Relaxed point defects in ZrPbO4 (P2/c)

Each is one defect in a periodic cell, named by the atoms that it adds and removes. Nearby atoms may have rearranged, and its site needn't be the most stable one. Unless it was free, the lattice is the bulk crystal's, which may come from another functional.

O in place of one Pb atom (O65Pb15Zr16, charge +4, atomic moments summing to 3.4 μB), loosely relaxed in r2SCAN:
96
Lattice="9.9979 -5.8842 0.0392 -9.9978 -5.8842 -0.0392 0.0145 -5.8842 -10.7185" pbc="T T T"
O -0.755 -15.197 -10.456
O -6.05 -12.411 -10.361
O 3.94 -12.174 -10.392
O 3.744 -9.49 -10.378
O -1.358 -9.437 -10.357
O -1.091 -6.481 -10.374
O -1.044 -12.304 -10.33
O -6.599 -9.538 -10.138
Zr 0.002 -10.6 -9.486
Zr -5.021 -10.736 -9.392
Zr 5.111 -10.629 -9.381
Pb 2.575 -7.875 -9.401
Pb -2.512 -7.765 -9.405
Pb -2.47 -13.481 -9.332
Zr -9.814 -11.048 -9.34
O -8.405 -9.709 -8.679
O 2.49 -13.231 -8.65
O 6.595 -9.461 -8.573
O 6.053 -12.347 -8.499
O 1.419 -9.558 -8.461
O -3.702 -9.442 -8.486
O -3.895 -12.282 -8.399
O 1.156 -6.658 -8.344
O 1.529 -12.402 -8.213
O -1.176 -14.067 -7.699
O -0.969 -11.231 -7.746
O -1.299 -8.257 -7.674
O -1.052 -5.359 -7.664
O 3.32 -13.691 -7.649
O -6.058 -11.153 -7.646
O 4.048 -11.03 -7.631
O 3.73 -8.217 -7.611
Pb -7.553 -9.927 -6.759
Pb -2.487 -9.922 -6.76
Pb 7.589 -9.868 -6.705
Zr 4.977 -6.912 -6.652
Zr -4.938 -6.785 -6.73
Zr -0.037 -12.772 -6.565
Pb 2.552 -9.883 -6.643
Zr -0.012 -7.049 -6.615
O -3.666 -8.159 -5.908
O 1.28 -14.148 -5.805
O 6.383 -8.187 -5.849
O 1.09 -5.366 -5.752
O -3.877 -11.188 -5.745
O 1.131 -11.192 -5.689
O 6.151 -11.185 -5.736
O 1.32 -8.279 -5.68
O -6.324 -9.405 -5.083
O -1.327 -9.447 -4.987
O -1.115 -6.457 -4.98
O -6.105 -6.434 -5.038
O -1.318 -3.53 -4.96
O -1.122 -12.309 -4.949
O 3.879 -6.465 -4.943
O 3.674 -9.445 -4.83
Zr -5.046 -10.7 -4.094
Pb -2.558 -7.753 -4.113
Pb -7.498 -7.749 -4.087
Zr 0.011 -4.816 -4.089
Zr 5.012 -10.761 -3.993
Zr 0.026 -10.649 -3.994
Pb 7.457 -7.758 -4.018
Pb 2.524 -7.783 -3.933
O -3.758 -9.386 -3.195
O 1.094 -12.339 -3.083
O 6.24 -9.381 -3.09
O -3.878 -6.45 -3.067
O 1.11 -6.435 -3.061
O 6.108 -6.41 -3.064
O 1.304 -3.548 -3.139
O 1.291 -9.411 -2.914
O -1.07 -11.177 -2.294
O -6.345 -8.203 -2.304
O -1.379 -8.199 -2.322
O -6.059 -5.359 -2.311
O -1.161 -5.285 -2.344
O 3.892 -5.318 -2.296
O -1.413 -2.314 -2.259
O 3.559 -8.191 -2.056
Pb -2.554 -9.885 -1.508
Zr -0.131 -6.781 -1.468
Zr -4.978 -6.997 -1.368
Zr 5.037 -6.913 -1.388
Pb -2.603 -3.98 -1.383
Pb 2.47 -4.032 -1.389
Zr 0.009 -1.116 -1.393
Pb 2.545 -10.026 -1.281
O -3.543 -8.217 -0.412
O -8.824 -5.487 -0.422
O 1.113 -5.389 -0.398
O -3.911 -5.324 -0.387
O 6.213 -5.3 -0.396
O 1.264 -2.445 -0.378
O 6.187 -8.241 -0.338
O 0.3 -8.688 -0.235

O in place of one Pb atom (O65Pb15Zr16, charge +3, atomic moments summing to 2.6 μB), loosely relaxed in r2SCAN:
96
Lattice="9.9979 -5.8842 0.0392 -9.9978 -5.8842 -0.0392 0.0145 -5.8842 -10.7185" pbc="T T T"
O -0.956 -15.239 -10.411
O -6.042 -12.402 -10.379
O 3.926 -12.2 -10.399
O -6.34 -9.504 -10.396
O 3.721 -9.498 -10.364
O -1.08 -6.462 -10.364
O -1.014 -12.352 -10.31
O -1.325 -9.458 -10.343
Zr 0.015 -10.626 -9.476
Zr -5.059 -10.664 -9.441
Zr 5.097 -10.643 -9.386
Pb 2.567 -7.846 -9.407
Pb -2.473 -7.74 -9.398
Pb -2.518 -13.467 -9.339
Zr -9.759 -10.917 -9.323
O 2.461 -13.291 -8.662
O 6.552 -9.455 -8.576
O 6.035 -12.361 -8.513
O 1.418 -9.546 -8.475
O -3.689 -9.411 -8.509
O -3.889 -12.249 -8.394
O 1.164 -6.608 -8.353
O 1.268 -15.494 -8.294
O 1.553 -12.418 -8.198
O -1.257 -14.02 -7.665
O 3.34 -13.737 -7.699
O -0.952 -11.232 -7.736
O -6.076 -11.12 -7.677
O -1.282 -8.274 -7.664
O -1.113 -5.41 -7.69
O 4.028 -11.048 -7.636
O 3.722 -8.201 -7.618
Pb -2.486 -9.931 -6.781
Pb -7.558 -9.937 -6.694
Pb 2.541 -9.885 -6.661
Pb 7.595 -9.865 -6.727
Zr 4.989 -6.892 -6.68
Zr -4.945 -6.804 -6.744
Zr -0.022 -12.804 -6.562
Zr -0.021 -7.003 -6.643
O -3.662 -8.165 -5.93
O -3.871 -11.184 -5.753
O 6.152 -11.189 -5.77
O 6.357 -8.197 -5.835
O 1.304 -14.097 -5.718
O 1.118 -11.182 -5.692
O 1.307 -8.274 -5.7
O 1.091 -5.391 -5.694
O -6.308 -9.409 -5.058
O -1.343 -9.472 -4.978
O -1.119 -6.466 -4.974
O -6.091 -6.443 -5.05
O 3.872 -6.447 -4.976
O -1.313 -3.542 -4.964
O -1.107 -12.321 -4.945
O 3.664 -9.459 -4.857
Zr -5.037 -10.722 -4.089
Pb -2.55 -7.775 -4.127
Zr 0.003 -4.828 -4.055
Zr 5.032 -10.756 -4.031
Zr 0.028 -10.657 -3.991
Pb 2.509 -7.769 -3.976
Pb 7.467 -7.767 -4.017
Pb -7.483 -7.725 -4.049
O -3.756 -9.39 -3.204
O 1.105 -12.313 -3.051
O 6.266 -9.402 -3.09
O -3.857 -6.454 -3.097
O 6.113 -6.423 -3.058
O 1.328 -3.577 -3.129
O 1.108 -6.452 -3.039
O 1.284 -9.401 -2.897
O -6.046 -5.385 -2.372
O -1.08 -11.181 -2.295
O -6.333 -8.204 -2.292
O -1.378 -8.216 -2.313
O -1.142 -5.32 -2.306
O 3.91 -5.311 -2.291
O -1.36 -2.338 -2.276
O 3.598 -8.168 -2.179
Pb -2.568 -9.896 -1.51
Zr -0.117 -6.837 -1.452
Zr -4.955 -6.972 -1.382
Zr 5.031 -6.946 -1.38
Pb -2.576 -3.979 -1.367
Pb 2.474 -4.04 -1.375
Zr -0.004 -1.083 -1.358
Pb 2.603 -10.019 -1.328
O -3.565 -8.22 -0.425
O 6.3 -8.187 -0.384
O -8.81 -5.431 -0.407
O -3.855 -5.356 -0.387
O 1.126 -5.416 -0.391
O 6.188 -5.292 -0.398
O 1.278 -2.416 -0.391
O 0.178 -8.771 -0.085

O in place of one Pb atom (O65Pb15Zr16, charge +5, atomic moments summing to 0.8 μB), loosely relaxed in r2SCAN:
96
Lattice="9.9979 -5.8842 0.0392 -9.9978 -5.8842 -0.0392 0.0145 -5.8842 -10.7185" pbc="T T T"
O -0.908 -15.235 -10.424
O -6.054 -12.407 -10.368
O 3.726 -9.497 -10.381
O -1.378 -9.428 -10.367
O -1.069 -6.467 -10.367
O -1.02 -12.316 -10.319
O 3.947 -12.234 -10.304
O -6.578 -9.508 -10.175
Zr -0.009 -10.573 -9.517
Zr -9.788 -10.991 -9.36
Zr -5.005 -10.742 -9.392
Zr 5.104 -10.606 -9.379
Pb 2.573 -7.874 -9.4
Pb -2.517 -7.744 -9.42
Pb -2.484 -13.475 -9.344
O 2.458 -13.313 -8.667
O -8.354 -9.688 -8.643
O 6.054 -12.332 -8.493
O 1.412 -9.566 -8.46
O -3.705 -9.432 -8.488
O 6.571 -9.442 -8.543
O -3.886 -12.273 -8.391
O 1.169 -6.619 -8.351
O 1.657 -12.376 -8.246
O 3.364 -13.662 -7.779
O -0.946 -11.216 -7.757
O -1.163 -14.045 -7.722
O -6.048 -11.168 -7.654
O -1.305 -8.248 -7.69
O -1.03 -5.337 -7.677
O 4.013 -11.057 -7.628
O 3.737 -8.228 -7.613
Pb -2.492 -9.913 -6.767
Pb -7.545 -10.005 -6.709
Pb 7.632 -9.837 -6.713
Zr -4.879 -6.754 -6.7
Zr -0.067 -12.735 -6.559
Pb 2.539 -9.866 -6.635
Zr -0.027 -7.036 -6.632
Zr 4.992 -6.924 -6.648
O 1.374 -14.075 -5.924
O -3.658 -8.162 -5.898
O 6.395 -8.19 -5.836
O -3.87 -11.19 -5.744
O 1.117 -11.18 -5.694
O 6.169 -11.16 -5.745
O 1.315 -8.261 -5.689
O 1.076 -5.378 -5.719
O -6.317 -9.41 -5.077
O -6.098 -6.429 -5.052
O -1.331 -9.454 -4.99
O -1.13 -6.458 -4.985
O 3.874 -6.463 -4.955
O -1.273 -3.501 -4.967
O -1.126 -12.309 -4.944
O 3.665 -9.439 -4.824
Zr -5.039 -10.714 -4.092
Pb -2.548 -7.769 -4.096
Pb -7.497 -7.738 -4.111
Zr -0.014 -4.837 -4.052
Zr 5.012 -10.757 -3.995
Zr 0.021 -10.641 -3.983
Pb 7.457 -7.761 -4.005
Pb 2.511 -7.766 -3.937
O -3.768 -9.389 -3.184
O 1.302 -3.537 -3.172
O 1.097 -12.335 -3.085
O 6.246 -9.391 -3.091
O -3.876 -6.453 -3.075
O 1.109 -6.435 -3.041
O 6.101 -6.423 -3.048
O 1.268 -9.386 -2.903
O -1.084 -11.19 -2.297
O -6.363 -8.2 -2.313
O -1.379 -8.218 -2.304
O -6.051 -5.37 -2.324
O -1.153 -5.317 -2.309
O 3.885 -5.322 -2.293
O -1.406 -2.335 -2.259
O 3.552 -8.191 -2.059
Pb -2.57 -9.907 -1.505
Zr -4.978 -7.014 -1.377
Zr 5.014 -6.911 -1.376
Zr -0.117 -6.83 -1.449
Pb -2.613 -3.994 -1.381
Pb 2.461 -4.027 -1.404
Zr -0.002 -1.117 -1.393
Pb 2.554 -10.04 -1.321
O -3.567 -8.237 -0.405
O -8.819 -5.474 -0.437
O 1.131 -5.403 -0.393
O -3.903 -5.347 -0.382
O 6.184 -5.307 -0.376
O 1.24 -2.459 -0.37
O 6.181 -8.242 -0.342
O 0.201 -8.759 -0.107
